Relaxed surfaces of MoRu2 (C2/m)

Miller indices refer to the conventional cell with roughly a = 10.0 Å, b = 2.8 Å, c = 6.5 Å, beta = 104.1°. A slab's termination, or an adsorbate's site, needn't be the most stable one. Unless it was free, the lattice is the bulk crystal's, which may come from another functional.

A (20-1) slab (4 Mo and 8 Ru atoms), relaxed in RPBE:
12
Lattice="2.7561 0 0 1.378 7.2148 0 0 0 21.2969" pbc="T T F"
Ru 2.755 3.23 7.397
Ru 1.377 5.6 7.395
Mo 1.377 0.795 7.462
Mo 1.377 4.008 9.429
Ru 2.755 1.581 9.538
Ru 2.755 6.417 9.503
Ru 1.379 0.829 11.759
Ru 2.757 3.208 11.794
Mo 1.379 5.617 11.867
Mo 2.757 1.616 13.835
Ru 1.379 4.026 13.902
Ru 2.758 6.396 13.9

A (20-1) slab with H2O added as an adsorbate (2 H, 12 Mo, 1 O and 24 Ru atoms), relaxed in RPBE with the first 18 atoms held:
39
Lattice="-8.2683 0 0 -4.1341 -7.2148 0 0 0 21.2969" pbc="T T F"
Ru -9.648 -3.985 6.147
Ru -6.892 -3.985 6.147
Ru -4.136 -3.985 6.147
Ru -8.269 -1.615 6.145
Ru -5.513 -1.615 6.145
Ru -2.757 -1.615 6.145
Mo -11.025 -6.42 6.212
Mo -8.269 -6.42 6.212
Mo -5.513 -6.42 6.212
Mo -8.269 -3.207 8.179
Mo -5.513 -3.207 8.179
Mo -2.757 -3.207 8.179
Ru -9.648 -5.633 8.288
Ru -6.892 -5.633 8.288
Ru -4.136 -5.633 8.288
Ru -6.891 -0.798 8.253
Ru -4.135 -0.798 8.253
Ru -1.379 -0.798 8.253
Ru -11.021 -6.376 10.515
Ru -8.275 -6.376 10.519
Ru -5.512 -6.379 10.506
Ru -6.893 -3.997 10.539
Ru -4.134 -3.998 10.542
Ru -9.646 -4.01 10.557
Mo -8.268 -1.591 10.61
Mo -5.514 -1.592 10.612
Mo -2.756 -1.59 10.613
Mo -9.651 -5.592 12.641
Mo -6.891 -5.593 12.573
Mo -4.136 -5.595 12.577
Ru -8.262 -3.161 12.646
Ru -2.761 -3.157 12.646
Ru -6.892 -0.826 12.639
Ru -4.131 -0.825 12.643
Ru -1.378 -0.81 12.645
Ru -5.514 -3.182 12.651
O -9.67 -5.507 15.071
H -9.279 -4.626 15.238
H -9.001 -6.152 15.367

A (20-1) slab with NH3 added as an adsorbate (3 H, 12 Mo, 1 N and 24 Ru atoms), relaxed in RPBE with the first 18 atoms held:
40
Lattice="-8.2683 0 0 -4.1341 -7.2148 0 0 0 21.2969" pbc="T T F"
Ru -9.648 -3.985 6.147
Ru -6.892 -3.985 6.147
Ru -4.136 -3.985 6.147
Ru -8.269 -1.615 6.145
Ru -5.513 -1.615 6.145
Ru -2.757 -1.615 6.145
Mo -11.025 -6.42 6.212
Mo -8.269 -6.42 6.212
Mo -5.513 -6.42 6.212
Mo -8.269 -3.207 8.179
Mo -5.513 -3.207 8.179
Mo -2.757 -3.207 8.179
Ru -9.648 -5.633 8.288
Ru -6.892 -5.633 8.288
Ru -4.136 -5.633 8.288
Ru -6.891 -0.798 8.253
Ru -4.135 -0.798 8.253
Ru -1.379 -0.798 8.253
Ru -11.019 -6.376 10.516
Ru -8.276 -6.376 10.517
Ru -5.513 -6.381 10.502
Ru -6.894 -3.998 10.54
Ru -4.133 -3.998 10.54
Ru -9.647 -4.013 10.558
Mo -8.267 -1.592 10.609
Mo -5.513 -1.595 10.61
Mo -2.759 -1.592 10.609
Mo -6.891 -5.597 12.571
Mo -4.136 -5.597 12.57
Ru -8.262 -3.157 12.646
Ru -2.765 -3.157 12.646
Ru -6.894 -0.831 12.639
Ru -4.133 -0.831 12.639
Ru -1.379 -0.808 12.641
Mo -9.648 -5.59 12.669
Ru -5.513 -3.187 12.651
N -9.646 -5.555 15.037
H -9.615 -6.498 15.43
H -10.483 -5.086 15.392
H -8.837 -5.035 15.386

A (20-1) slab with NH3 added as an adsorbate (3 H, 12 Mo, 1 N and 24 Ru atoms), relaxed in RPBE with the first 18 atoms held:
40
Lattice="-8.2683 0 0 -4.1341 -7.2148 0 0 0 21.2969" pbc="T T F"
Ru -9.648 -3.985 6.147
Ru -6.892 -3.985 6.147
Ru -4.136 -3.985 6.147
Ru -8.269 -1.615 6.145
Ru -5.513 -1.615 6.145
Ru -2.757 -1.615 6.145
Mo -11.025 -6.42 6.212
Mo -8.269 -6.42 6.212
Mo -5.513 -6.42 6.212
Mo -8.269 -3.207 8.179
Mo -5.513 -3.207 8.179
Mo -2.757 -3.207 8.179
Ru -9.648 -5.633 8.288
Ru -6.892 -5.633 8.288
Ru -4.136 -5.633 8.288
Ru -6.891 -0.798 8.253
Ru -4.135 -0.798 8.253
Ru -1.379 -0.798 8.253
Ru -11.025 -6.389 10.492
Ru -8.269 -6.393 10.503
Ru -5.514 -6.393 10.503
Ru -4.131 -4.003 10.549
Ru -9.653 -4.003 10.551
Ru -6.892 -4.005 10.553
Mo -8.263 -1.6 10.606
Mo -5.52 -1.601 10.606
Mo -2.758 -1.608 10.647
Mo -9.64 -5.614 12.572
Mo -6.892 -5.6 12.582
Mo -4.142 -5.615 12.57
Ru -8.234 -3.191 12.639
Ru -5.547 -3.19 12.639
Ru -6.891 -0.831 12.648
Ru -4.148 -0.79 12.635
Ru -1.365 -0.791 12.637
Ru -2.755 -3.246 12.75
N -2.754 -3.017 15.013
H -3.125 -2.103 15.281
H -1.802 -3.094 15.376
H -3.335 -3.734 15.454
